Relaxed structures from a DFT study of S substituting for Al at the Σ5 (210)[001] symmetric tilt grain boundary in L12 Al3Sc

They can include metastable forms and reference structures, such as a clean host or a free molecule. Learned potentials proposed many of the starting structures, and made any amorphous part.

A periodic cell (Al125SSc42), relaxed in r2SCAN with the first 24 atoms held:
168
Lattice="12.2598 0 0 0 9.1379 0 0 0 26.415" pbc="T T T"
Al 2.043 1.541 0.216
Al 6.13 1.541 0.216
Al 10.217 1.541 0.216
Sc 0 8.482 0.871
Sc 4.087 8.482 0.871
Sc 8.173 8.482 0.871
Al 2.043 4.019 1.262
Al 6.13 4.019 1.262
Al 10.217 4.019 1.262
Al 0 2.273 1.929
Al 4.087 2.273 1.929
Al 8.173 2.273 1.929
Al 0 6.841 24.487
Al 4.087 6.841 24.487
Al 8.173 6.841 24.487
Al 2.043 8.588 25.153
Al 6.13 8.588 25.153
Al 10.217 8.588 25.153
Sc 0 3.913 25.544
Sc 4.087 3.913 25.544
Sc 8.173 3.913 25.544
Al 2.043 6.11 26.199
Al 6.13 6.11 26.199
Al 10.217 6.11 26.199
Al 2.042 6.932 2.257
Al 6.131 6.93 2.255
Al 10.22 6.932 2.257
Al 2.042 0.47 2.864
Al 6.129 0.468 2.86
Al 10.217 0.469 2.864
Sc 0 5.035 2.973
Sc 4.086 5.035 2.968
Sc 8.173 5.036 2.967
Al -0.001 7.806 3.835
Al 4.082 7.804 3.829
Al 8.175 7.805 3.829
Al 2.038 3.209 3.884
Al 6.127 3.208 3.881
Al 10.216 3.21 3.884
Sc 4.082 1.397 4.748
Sc 8.173 1.397 4.747
Sc 12.257 1.397 4.762
Al 2.04 5.939 4.815
Al 6.128 5.94 4.81
Al 10.217 5.939 4.815
Al 6.128 8.7 5.648
Al 4.083 4.127 5.701
Al 8.17 4.126 5.701
Al 12.257 4.128 5.709
Al 2.041 8.698 5.655
Al 10.214 8.698 5.655
Al 2.039 2.302 6.61
Al 6.128 2.296 6.597
Al 10.216 2.301 6.611
Sc 4.081 6.872 6.603
Sc 8.174 6.872 6.602
Sc 12.257 6.876 6.623
Al 4.075 0.475 7.51
Al 8.18 0.474 7.511
Al 12.257 0.484 7.547
Al 6.128 5.043 7.547
Al 2.04 5.039 7.567
Al 10.217 5.04 7.568
Sc 4.093 3.202 8.444
Sc 8.162 3.202 8.441
Al 2.041 7.807 8.408
Al 6.128 7.815 8.388
Al 10.213 7.806 8.408
Sc 12.257 3.202 8.453
Al 2.035 1.403 9.344
Al 6.128 1.384 9.309
Al 10.219 1.403 9.345
Al 4.074 5.926 9.368
Al 8.179 5.925 9.367
Al 12.257 5.882 9.422
Al 6.128 4.142 10.316
Sc 4.073 8.707 10.259
Sc 8.181 8.705 10.261
Sc 12.254 8.679 10.297
Al 2.038 4.098 10.36
Al 10.211 4.099 10.362
Al 2.054 6.789 10.931
Al 6.123 6.824 10.92
Al 10.198 6.785 10.929
Al 4.128 2.318 11.222
Al 8.127 2.317 11.213
Al 6.128 0.597 11.932
Al 1.976 0.704 11.932
Al 10.285 0.719 11.935
Sc 4.12 5.291 12.31
Sc 8.131 5.306 12.313
Sc 0.001 5.421 12.451
Al 6.136 3.069 12.988
Al 2.375 3.108 13.08
Al 9.828 3.116 13.099
Al 6.126 7.64 13.394
Al 2.087 7.697 13.358
Al 10.178 7.704 13.352
S 12.234 3.135 13.569
Sc 4.093 0.697 14.055
Sc 8.166 0.69 14.062
Sc 0.007 0.613 14.156
Al 6.128 5.179 14.456
Al 2.113 5.293 14.465
Al 10.146 5.303 14.462
Al 0.002 6.906 15.112
Al 4.118 6.924 15.133
Al 8.139 6.928 15.131
Al 2.098 2.158 15.529
Al 6.131 2.222 15.455
Al 10.165 2.152 15.528
Sc -0.001 4.102 16.076
Sc 4.069 4.116 16.123
Sc 8.197 4.114 16.114
Al 2.067 8.657 16.069
Al 6.13 8.703 16.077
Al 10.201 8.654 16.063
Al 0.003 1.344 17.058
Al 4.118 1.344 17.056
Al 8.14 1.347 17.058
Al 2.05 5.938 17.094
Al 6.132 5.943 17.074
Al 10.212 5.937 17.095
Sc -0.001 7.754 17.94
Al 2.048 3.226 18.014
Al 6.132 3.217 18.001
Al 10.213 3.227 18.012
Sc 4.095 7.759 17.966
Sc 8.166 7.76 17.963
Al 2.047 0.463 18.849
Al 10.214 0.464 18.849
Al 6.131 0.457 18.872
Al -0.001 5.026 18.887
Al 4.084 5.025 18.895
Al 8.176 5.025 18.894
Sc 0 2.292 19.809
Sc 4.09 2.292 19.819
Sc 8.17 2.292 19.819
Al 2.041 6.856 19.807
Al 6.131 6.852 19.81
Al 10.217 6.857 19.806
Al 0 8.683 20.702
Al 4.089 8.684 20.712
Al 8.173 8.684 20.711
Al 2.042 4.12 20.759
Al 6.13 4.116 20.764
Al 10.216 4.12 20.758
Al 2.043 1.359 21.6
Al 6.131 1.361 21.607
Al 10.217 1.361 21.601
Sc -0.001 5.956 21.665
Sc 4.085 5.954 21.66
Sc 8.175 5.954 21.661
Al 2.043 7.769 22.532
Al 6.129 7.77 22.531
Al 10.215 7.769 22.532
Al 0 3.227 22.582
Al 4.088 3.227 22.587
Al 8.173 3.228 22.586
Sc 0 0.458 23.439
Sc 4.087 0.458 23.443
Sc 8.173 0.459 23.443
Al 2.041 5.03 23.552
Al 6.127 5.031 23.553
Al 10.214 5.031 23.552
Al 2.042 2.356 24.161
Al 6.13 2.359 24.161
Al 10.217 2.357 24.16

A periodic cell (Al125SSc42), relaxed in r2SCAN with the first 24 atoms held:
168
Lattice="12.2598 0 0 0 9.1379 0 0 0 26.415" pbc="T T T"
Al 2.043 1.541 0.216
Al 6.13 1.541 0.216
Al 10.217 1.541 0.216
Sc 0 8.482 0.871
Sc 4.087 8.482 0.871
Sc 8.173 8.482 0.871
Al 2.043 4.019 1.262
Al 6.13 4.019 1.262
Al 10.217 4.019 1.262
Al 0 2.273 1.929
Al 4.087 2.273 1.929
Al 8.173 2.273 1.929
Al 0 6.841 24.487
Al 4.087 6.841 24.487
Al 8.173 6.841 24.487
Al 2.043 8.588 25.153
Al 6.13 8.588 25.153
Al 10.217 8.588 25.153
Sc 0 3.913 25.544
Sc 4.087 3.913 25.544
Sc 8.173 3.913 25.544
Al 2.043 6.11 26.199
Al 6.13 6.11 26.199
Al 10.217 6.11 26.199
Al 6.132 6.931 2.25
Al 2.042 6.929 2.253
Al 10.222 6.929 2.253
Al 2.041 0.47 2.86
Al 6.13 0.469 2.854
Al 10.219 0.47 2.86
Sc 0 5.03 2.991
Sc 4.088 5.034 2.962
Sc 8.172 5.034 2.961
Al 0 7.807 3.82
Al 4.085 7.805 3.82
Al 8.175 7.804 3.819
Al 2.043 3.211 3.888
Al 6.128 3.207 3.872
Al 10.213 3.212 3.888
Sc 4.091 1.402 4.735
Sc 8.168 1.402 4.735
Sc 12.258 1.406 4.753
Al 2.046 5.94 4.809
Al 6.13 5.931 4.803
Al 10.212 5.94 4.808
Al 2.051 8.704 5.63
Al 6.129 8.698 5.639
Al 10.208 8.703 5.63
Al 4.077 4.121 5.701
Al 8.18 4.123 5.701
Al -0.001 4.134 5.752
Al 2.042 2.298 6.614
Al 6.13 2.305 6.593
Al 10.217 2.297 6.616
Sc -0.001 6.872 6.598
Sc 4.099 6.867 6.586
Sc 8.16 6.867 6.587
Al -0.001 0.46 7.503
Al 4.086 0.473 7.485
Al 8.173 0.473 7.484
Al 2.076 5.036 7.535
Al 10.183 5.036 7.536
Al 6.129 5.027 7.551
Al 2.098 7.847 8.335
Al 10.162 7.846 8.334
Al 6.13 7.776 8.391
Sc 0 3.248 8.52
Sc 4.095 3.189 8.459
Sc 8.164 3.188 8.46
Al 2.05 1.386 9.321
Al 6.13 1.369 9.317
Al 10.21 1.385 9.321
Al 4.108 5.908 9.361
Al 8.151 5.91 9.362
S 0.001 6.106 10.055
Sc 4.088 8.671 10.213
Sc 8.171 8.672 10.213
Sc 12.258 8.689 10.197
Al 6.128 4.109 10.345
Al 2.133 4.024 10.421
Al 10.124 4.022 10.424
Al 2.104 6.782 10.966
Al 6.129 6.779 10.951
Al 10.153 6.781 10.966
Al -0.001 2.307 11.3
Al 4.104 2.264 11.282
Al 8.154 2.264 11.283
Al 2.038 0.524 11.929
Al 6.129 0.524 11.938
Al 10.222 0.526 11.928
Sc 4.09 5.21 12.341
Sc 8.17 5.208 12.343
Sc 0 5.114 12.427
Al 2.079 2.983 13.032
Al 6.127 3.006 13.001
Al 10.177 2.985 13.032
Al 2.052 7.583 13.45
Al 6.132 7.576 13.431
Al 10.21 7.584 13.448
Sc 4.086 0.642 14.085
Sc 8.173 0.645 14.084
Sc 0.001 0.661 14.069
Al 2.059 5.099 14.496
Al 6.13 5.106 14.482
Al 10.204 5.1 14.495
Al 0 6.844 15.141
Al 4.089 6.847 15.145
Al 8.171 6.848 15.145
Al 2.049 2.196 15.486
Al 6.131 2.195 15.472
Al 10.212 2.196 15.486
Al 2.043 8.66 16.076
Al 6.133 8.661 16.075
Al 10.222 8.661 16.076
Sc 0 4.099 16.197
Sc 4.091 4.095 16.2
Sc 8.169 4.095 16.199
Al 0.001 1.328 17.043
Al 4.09 1.325 17.047
Al 8.171 1.326 17.047
Al 2.046 5.924 17.103
Al 6.132 5.925 17.1
Al 10.216 5.925 17.102
Al 2.044 3.199 18.033
Al 6.13 3.197 18.031
Al 10.216 3.2 18.033
Sc 0 7.739 17.962
Sc 4.087 7.738 17.961
Sc 8.174 7.739 17.961
Al 2.044 0.441 18.864
Al 6.13 0.439 18.865
Al 10.216 0.441 18.864
Al -0.001 5.015 18.925
Al 4.086 5.014 18.925
Al 8.173 5.015 18.925
Sc -0.001 2.273 19.818
Sc 4.087 2.273 19.82
Sc 8.172 2.273 19.82
Al 2.043 6.843 19.819
Al 6.13 6.844 19.819
Al 10.216 6.844 19.819
Al 0 8.671 20.714
Al 4.087 8.671 20.714
Al 8.174 8.671 20.714
Al 2.042 4.107 20.775
Al 6.129 4.106 20.774
Al 10.216 4.107 20.774
Al 2.043 1.348 21.607
Al 6.13 1.348 21.608
Al 10.216 1.349 21.608
Sc -0.001 5.947 21.676
Sc 4.087 5.946 21.676
Sc 8.172 5.946 21.676
Al 2.042 7.762 22.536
Al 6.128 7.763 22.536
Al 10.214 7.762 22.536
Al -0.001 3.218 22.591
Al 4.086 3.218 22.591
Al 8.173 3.218 22.591
Sc 0 0.452 23.443
Sc 4.087 0.452 23.442
Sc 8.173 0.453 23.442
Al 2.041 5.024 23.557
Al 6.127 5.024 23.558
Al 10.214 5.024 23.556
Al 2.042 2.351 24.163
Al 6.13 2.351 24.163
Al 10.216 2.352 24.163

A slab (Al125SSc42), relaxed in r2SCAN with the first 24 atoms held:
168
Lattice="12.2598 0 0 0 9.1379 0 0 0 38.92" pbc="T T F"
Al 0.001 6.84 17.536
Al 4.088 6.84 17.536
Al 8.174 6.84 17.536
Al 2.044 8.568 18.208
Al 6.131 8.568 18.208
Al 10.217 8.568 18.208
Sc 0.001 3.914 18.576
Sc 4.088 3.914 18.576
Sc 8.174 3.914 18.576
Al 2.044 6.105 19.265
Al 6.131 6.105 19.265
Al 10.217 6.105 19.265
Al 2.044 1.536 19.653
Al 6.131 1.536 19.653
Al 10.217 1.536 19.653
Sc 0.001 8.483 20.342
Sc 4.088 8.483 20.342
Sc 8.174 8.483 20.342
Al 2.044 3.999 20.71
Al 6.131 3.999 20.71
Al 10.217 3.999 20.71
Al 0.001 2.271 21.382
Al 4.088 2.271 21.382
Al 8.174 2.271 21.382
S 2.039 0.252 5.449
Al 6.136 7.71 6.476
Al 10.198 7.711 6.476
Al 2.039 7.479 6.608
Sc 0.111 0.459 7.193
Sc 3.968 0.46 7.192
Sc 8.169 0.458 7.258
Al 2.037 5.008 7.441
Al 6.124 5.122 7.466
Al 10.21 5.123 7.466
Al 4.116 6.793 8.144
Al 8.168 6.813 8.114
Al 12.223 6.791 8.142
Al 6.119 2.301 8.245
Al 10.223 2.299 8.247
Al 2.04 2.312 8.396
Al 6.116 8.659 9.092
Al 10.224 8.659 9.092
Sc 8.17 4.127 9.227
Al 2.04 8.662 9.168
Sc 4.096 4.121 9.252
Sc 12.243 4.12 9.252
Al 4.103 1.367 10.04
Al 8.17 1.375 10.02
Al 12.238 1.367 10.04
Al 2.039 5.968 10.098
Al 6.136 5.963 10.126
Al 10.203 5.963 10.126
Al 2.04 3.202 11.032
Al 6.133 3.192 11.012
Al 10.207 3.192 11.012
Sc 4.088 7.784 11.025
Sc 8.17 7.789 11.016
Sc 12.251 7.784 11.024
Al 2.041 0.479 11.904
Al 6.127 0.475 11.903
Al 10.215 0.475 11.903
Al 4.088 5.045 11.951
Al 8.17 5.043 11.951
Al 12.251 5.045 11.952
Sc 4.088 2.303 12.846
Sc 8.171 2.293 12.832
Sc 12.253 2.303 12.846
Al 2.041 6.867 12.858
Al 6.132 6.865 12.858
Al 10.209 6.865 12.858
Al 2.041 4.127 13.807
Al 6.132 4.127 13.8
Al 10.21 4.127 13.8
Al 4.085 8.697 13.766
Al 8.17 8.694 13.764
Al 12.255 8.697 13.765
Al 2.04 1.372 14.646
Al 6.129 1.369 14.645
Al 10.212 1.369 14.646
Sc 4.085 5.963 14.716
Sc 8.171 5.966 14.723
Sc 12.257 5.964 14.716
Al 4.088 3.233 15.622
Al 8.172 3.232 15.619
Al 12.257 3.233 15.622
Al 2.041 7.781 15.586
Al 6.127 7.781 15.586
Al 10.214 7.781 15.586
Sc -0.001 0.468 16.506
Sc 4.087 0.468 16.505
Sc 8.173 0.466 16.508
Al 2.042 5.038 16.598
Al 6.129 5.037 16.596
Al 10.215 5.036 16.596
Al 2.044 2.371 17.192
Al 6.131 2.37 17.193
Al 10.216 2.37 17.193
Al 2.044 6.943 21.724
Al 6.131 6.943 21.725
Al 10.216 6.942 21.724
Al 2.042 0.471 22.321
Al 6.129 0.472 22.323
Al 10.216 0.471 22.323
Sc -0.001 5.039 22.406
Sc 4.087 5.039 22.406
Sc 8.173 5.041 22.407
Al 2.041 3.213 23.332
Al 6.128 3.215 23.333
Al 10.214 3.216 23.333
Al -0.001 7.804 23.296
Al 4.086 7.804 23.297
Al 8.173 7.806 23.301
Sc -0.001 1.397 24.201
Sc 4.082 1.397 24.202
Sc 8.172 1.398 24.201
Al 2.04 5.944 24.269
Al 6.128 5.945 24.272
Al 10.214 5.944 24.272
Al 4.082 4.132 25.15
Al 8.172 4.132 25.149
Al 2.041 8.704 25.125
Al 6.126 8.704 25.126
Al 10.216 8.704 25.126
Al 0.001 4.132 25.15
Al 2.041 2.29 26.072
Al 6.126 2.301 26.059
Al 10.216 2.302 26.059
Sc -0.001 6.88 26.074
Sc 4.082 6.88 26.073
Sc 8.171 6.872 26.08
Al 0 0.48 26.981
Al 4.079 0.48 26.981
Al 8.169 0.485 26.97
Al 2.041 5.056 27.004
Al 6.124 5.052 27.006
Al 10.218 5.052 27.009
Sc 0.001 3.22 27.89
Sc 4.08 3.22 27.886
Sc 8.17 3.23 27.894
Al 2.041 7.798 27.916
Al 6.12 7.781 27.91
Al 10.222 7.78 27.91
Al 6.118 1.4 28.788
Al 10.222 1.402 28.789
Al 2.041 1.426 28.89
Al 4.09 5.959 28.857
Al 8.171 5.962 28.869
Al 12.25 5.958 28.858
Al 2.041 4.155 29.736
Sc 0.035 8.704 29.728
Sc 4.045 8.703 29.727
Sc 8.171 8.718 29.682
Al 6.119 4.084 29.8
Al 10.221 4.082 29.801
Al 2.04 6.794 30.567
Al 6.117 6.91 30.637
Al 10.223 6.91 30.64
Al 0.011 2.284 30.79
Al 4.072 2.286 30.782
Al 8.171 2.259 30.819
Al 6.097 0.603 31.434
Al 10.245 0.604 31.435
Sc 4.09 5.063 31.618
Sc 8.17 5.076 31.621
Sc 12.251 5.061 31.619
Al 2.042 3.266 32.329
Al 6.15 3.184 32.418
Al 10.188 3.184 32.419

A slab (Al125SSc42), relaxed in r2SCAN with the first 24 atoms held:
168
Lattice="12.2598 0 0 0 9.1379 0 0 0 38.92" pbc="T T F"
Al 0.001 6.84 17.536
Al 4.088 6.84 17.536
Al 8.174 6.84 17.536
Al 2.044 8.568 18.208
Al 6.131 8.568 18.208
Al 10.217 8.568 18.208
Sc 0.001 3.914 18.576
Sc 4.088 3.914 18.576
Sc 8.174 3.914 18.576
Al 2.044 6.105 19.265
Al 6.131 6.105 19.265
Al 10.217 6.105 19.265
Al 2.044 1.536 19.653
Al 6.131 1.536 19.653
Al 10.217 1.536 19.653
Sc 0.001 8.483 20.342
Sc 4.088 8.483 20.342
Sc 8.174 8.483 20.342
Al 2.044 3.999 20.71
Al 6.131 3.999 20.71
Al 10.217 3.999 20.71
Al 0.001 2.271 21.382
Al 4.088 2.271 21.382
Al 8.174 2.271 21.382
Al 2.038 7.72 6.492
Al 6.125 7.72 6.492
Al 10.211 7.72 6.492
Sc 4.083 0.463 7.273
Sc 8.169 0.463 7.274
Sc 12.256 0.463 7.273
Al 2.038 5.133 7.479
Al 6.124 5.133 7.479
Al 10.211 5.133 7.479
Al 4.082 6.811 8.111
Al 8.169 6.811 8.112
Al 12.256 6.811 8.111
Al 2.041 2.309 8.268
Al 6.128 2.309 8.268
Al 10.214 2.309 8.268
Al 2.04 8.657 9.12
Al 6.127 8.658 9.12
Al 10.213 8.658 9.12
Sc 4.083 4.13 9.239
Sc 8.17 4.13 9.239
Sc 12.256 4.13 9.239
Al 4.084 1.378 10.037
Al 8.17 1.378 10.037
Al 12.257 1.378 10.037
Al 2.04 5.965 10.127
Al 6.126 5.965 10.127
Al 10.213 5.965 10.127
Al 2.041 3.198 11.014
Al 6.127 3.198 11.014
Al 10.214 3.198 11.014
Sc 4.083 7.788 11.018
Sc 8.17 7.788 11.018
Sc 12.257 7.788 11.018
Al 2.041 0.476 11.905
Al 6.128 0.476 11.906
Al 10.214 0.476 11.906
Al 4.084 5.046 11.952
Al 8.17 5.046 11.952
Al 12.256 5.046 11.952
Sc 4.084 2.299 12.839
Sc 8.171 2.298 12.839
Sc 12.257 2.299 12.838
Al 2.041 6.865 12.859
Al 6.128 6.865 12.859
Al 10.214 6.865 12.859
Al 2.041 4.128 13.799
Al 6.128 4.128 13.799
Al 10.215 4.128 13.799
Al 4.084 8.695 13.765
Al 8.171 8.695 13.765
Al 12.257 8.695 13.765
Al 2.04 1.369 14.644
Al 6.127 1.369 14.644
Al 10.214 1.369 14.645
Sc 4.085 5.963 14.721
Sc 8.171 5.964 14.721
Sc 12.258 5.963 14.72
Al -0.001 3.231 15.619
Al 4.086 3.231 15.619
Al 8.173 3.231 15.619
Al 2.041 7.78 15.587
Al 6.127 7.78 15.586
Al 10.214 7.78 15.586
Sc 0 0.466 16.506
Sc 4.087 0.466 16.506
Sc 8.173 0.466 16.506
Al 2.042 5.036 16.596
Al 6.129 5.036 16.596
Al 10.216 5.036 16.596
Al 2.044 2.369 17.191
Al 6.13 2.369 17.191
Al 10.217 2.369 17.191
Al 2.043 6.944 21.719
Al 6.134 6.947 21.726
Al 10.213 6.947 21.726
Al 2.042 0.476 22.318
Al 6.132 0.474 22.326
Al 10.212 0.474 22.326
Sc 4.091 5.044 22.399
Sc 8.173 5.042 22.414
Sc 12.256 5.044 22.4
Al 2.041 3.212 23.325
Al 6.128 3.215 23.333
Al 10.213 3.216 23.334
Al 0 7.808 23.297
Al 4.085 7.807 23.297
Al 8.173 7.811 23.305
Sc 4.084 1.395 24.2
Sc 8.171 1.402 24.22
Sc 12.257 1.395 24.201
Al 2.041 5.94 24.252
Al 6.131 5.949 24.274
Al 10.211 5.947 24.274
Al 4.089 4.127 25.132
Al 12.253 4.127 25.133
Al 2.042 8.706 25.142
Al 6.128 8.708 25.135
Al 10.215 8.709 25.135
Al 8.17 4.138 25.162
Al 2.042 2.28 26.055
Al 6.125 2.3 26.073
Al 10.217 2.3 26.073
Sc 4.088 6.875 26.053
Sc 8.171 6.885 26.087
Sc 12.254 6.874 26.053
Al -0.001 0.471 26.999
Al 4.08 0.472 26.998
Al 8.17 0.49 26.995
Al 2.042 5.032 26.954
Al 6.128 5.071 27.025
Al 10.215 5.071 27.026
Sc 0.001 3.221 27.863
Sc 4.079 3.22 27.863
Sc 8.171 3.239 27.92
Al 2.04 7.771 27.859
Al 6.111 7.805 27.925
Al 10.232 7.806 27.926
Al 2.041 1.398 28.832
Al 6.093 1.418 28.825
Al 10.247 1.417 28.825
Al 4.085 5.949 28.797
Al 12.257 5.951 28.796
Al 8.171 5.987 28.874
Al 2.041 4.137 29.721
Sc 8.17 8.763 29.721
Al 6.099 4.158 29.785
Al 10.241 4.156 29.785
Sc 0.139 8.628 29.826
Sc 3.94 8.628 29.824
Al 6.114 6.925 30.619
Al 10.227 6.923 30.62
Al 0.01 2.348 30.771
Al 4.071 2.348 30.771
Al 8.17 2.317 30.878
Al 6.082 0.655 31.454
Al 10.255 0.656 31.454
Al 2.041 0.816 31.612
Sc 8.171 5.108 31.627
Sc 0.19 5.34 31.578
Sc 3.893 5.337 31.578
S 2.039 7.632 31.633
Al 2.039 3.345 32.443
Al 6.026 3.334 32.406
Al 10.313 3.332 32.407

A slab (Al125SSc42), relaxed in r2SCAN with the first 24 atoms held:
168
Lattice="12.2598 0 0 0 9.1379 0 0 0 38.92" pbc="T T F"
Al 0.001 6.84 17.536
Al 4.088 6.84 17.536
Al 8.174 6.84 17.536
Al 2.044 8.568 18.208
Al 6.131 8.568 18.208
Al 10.217 8.568 18.208
Sc 0.001 3.914 18.576
Sc 4.088 3.914 18.576
Sc 8.174 3.914 18.576
Al 2.044 6.105 19.265
Al 6.131 6.105 19.265
Al 10.217 6.105 19.265
Al 2.044 1.536 19.653
Al 6.131 1.536 19.653
Al 10.217 1.536 19.653
Sc 0.001 8.483 20.342
Sc 4.088 8.483 20.342
Sc 8.174 8.483 20.342
Al 2.044 3.999 20.71
Al 6.131 3.999 20.71
Al 10.217 3.999 20.71
Al 0.001 2.271 21.382
Al 4.088 2.271 21.382
Al 8.174 2.271 21.382
Al 2.038 7.721 6.491
Al 6.124 7.72 6.491
Al 10.211 7.72 6.491
Sc 4.083 0.464 7.272
Sc 8.169 0.464 7.272
Sc 12.256 0.464 7.272
Al 2.037 5.134 7.478
Al 6.124 5.134 7.478
Al 10.211 5.134 7.478
Al 4.082 6.812 8.111
Al 8.169 6.812 8.111
Al 12.256 6.812 8.111
Al 2.041 2.31 8.267
Al 6.128 2.31 8.267
Al 10.214 2.31 8.267
Al 2.04 8.659 9.118
Al 6.127 8.659 9.118
Al 10.213 8.659 9.118
Sc 4.083 4.131 9.238
Sc 8.169 4.131 9.238
Sc 12.256 4.131 9.238
Al 4.083 1.379 10.036
Al 8.17 1.379 10.036
Al 12.256 1.379 10.036
Al 2.039 5.966 10.126
Al 6.126 5.966 10.126
Al 10.213 5.966 10.126
Al 2.04 3.199 11.014
Al 6.127 3.199 11.014
Al 10.213 3.199 11.014
Sc 4.083 7.789 11.017
Sc 8.17 7.789 11.017
Sc 12.256 7.789 11.017
Al 2.041 0.477 11.905
Al 6.127 0.477 11.905
Al 10.214 0.477 11.905
Al 4.083 5.047 11.951
Al 8.17 5.047 11.951
Al 12.256 5.047 11.951
Sc 4.084 2.3 12.838
Sc 8.171 2.3 12.838
Sc 12.257 2.3 12.838
Al 2.041 6.867 12.858
Al 6.128 6.867 12.858
Al 10.214 6.867 12.858
Al 2.041 4.129 13.799
Al 6.128 4.129 13.799
Al 10.214 4.129 13.799
Al 4.084 8.696 13.765
Al 8.17 8.695 13.764
Al 12.257 8.696 13.765
Al 2.04 1.37 14.644
Al 6.127 1.37 14.644
Al 10.214 1.37 14.644
Sc 4.084 5.965 14.72
Sc 8.171 5.965 14.72
Sc 12.258 5.965 14.72
Al -0.001 3.232 15.618
Al 4.086 3.232 15.618
Al 8.172 3.232 15.618
Al 2.041 7.781 15.585
Al 6.127 7.781 15.586
Al 10.214 7.781 15.586
Sc 0 0.467 16.506
Sc 4.086 0.467 16.506
Sc 8.173 0.466 16.505
Al 2.042 5.038 16.596
Al 6.129 5.037 16.596
Al 10.215 5.037 16.596
Al 2.044 2.37 17.192
Al 6.13 2.369 17.192
Al 10.217 2.369 17.192
Al 2.044 6.94 21.725
Al 6.13 6.939 21.726
Al 10.216 6.939 21.726
Al 2.043 0.47 22.324
Al 6.131 0.468 22.322
Al 10.215 0.467 22.322
Sc 0 5.036 22.414
Sc 4.087 5.036 22.414
Sc 8.173 5.034 22.413
Al 2.042 3.213 23.33
Al 6.128 3.21 23.332
Al 10.215 3.211 23.333
Al 4.088 7.803 23.299
Al 8.173 7.8 23.3
Al 12.258 7.803 23.298
Sc 4.086 1.393 24.202
Sc 8.172 1.392 24.203
Sc 12.258 1.393 24.202
Al 2.042 5.941 24.27
Al 6.13 5.939 24.274
Al 10.215 5.939 24.273
Al 0.001 4.13 25.149
Al 8.172 4.124 25.149
Al 2.042 8.698 25.124
Al 6.13 8.694 25.124
Al 10.214 8.694 25.123
Al 4.083 4.13 25.15
Al 2.042 2.298 26.061
Al 6.13 2.29 26.061
Al 10.214 2.29 26.061
Sc 0 6.876 26.077
Sc 4.084 6.876 26.077
Sc 8.172 6.865 26.086
Al 4.093 0.475 26.978
Al 8.172 0.464 26.976
Al 12.251 0.475 26.977
Al 2.042 5.043 26.971
Al 6.129 5.045 27.007
Al 10.216 5.046 27.007
Sc 4.094 3.223 27.9
Sc 8.172 3.211 27.886
Sc 12.249 3.224 27.899
Al 2.042 7.757 27.934
Al 6.123 7.759 27.92
Al 10.221 7.759 27.919
Al 2.041 1.401 28.768
Al 6.139 1.375 28.805
Al 10.204 1.375 28.803
Al 4.09 5.947 28.871
Al 8.171 5.929 28.879
Al 12.254 5.947 28.869
Al 2.04 4.135 29.625
Sc 0.013 8.698 29.725
Sc 4.072 8.698 29.726
Sc 8.174 8.659 29.706
Al 6.138 4.084 29.783
Al 10.204 4.084 29.784
Al 4.176 2.204 30.68
Al 12.17 2.206 30.679
Al 2.042 6.835 30.704
Al 6.104 6.829 30.674
Al 10.241 6.827 30.67
Al 8.17 2.235 30.786
Al 2.041 0.637 31.413
Al 6.15 0.541 31.483
Al 10.196 0.544 31.482
Sc 0.091 4.91 31.607
Sc 3.986 4.905 31.607
Sc 8.168 5.031 31.639
S 2.029 3.174 32.132
Al 6.134 3.127 32.407
Al 10.201 3.129 32.406
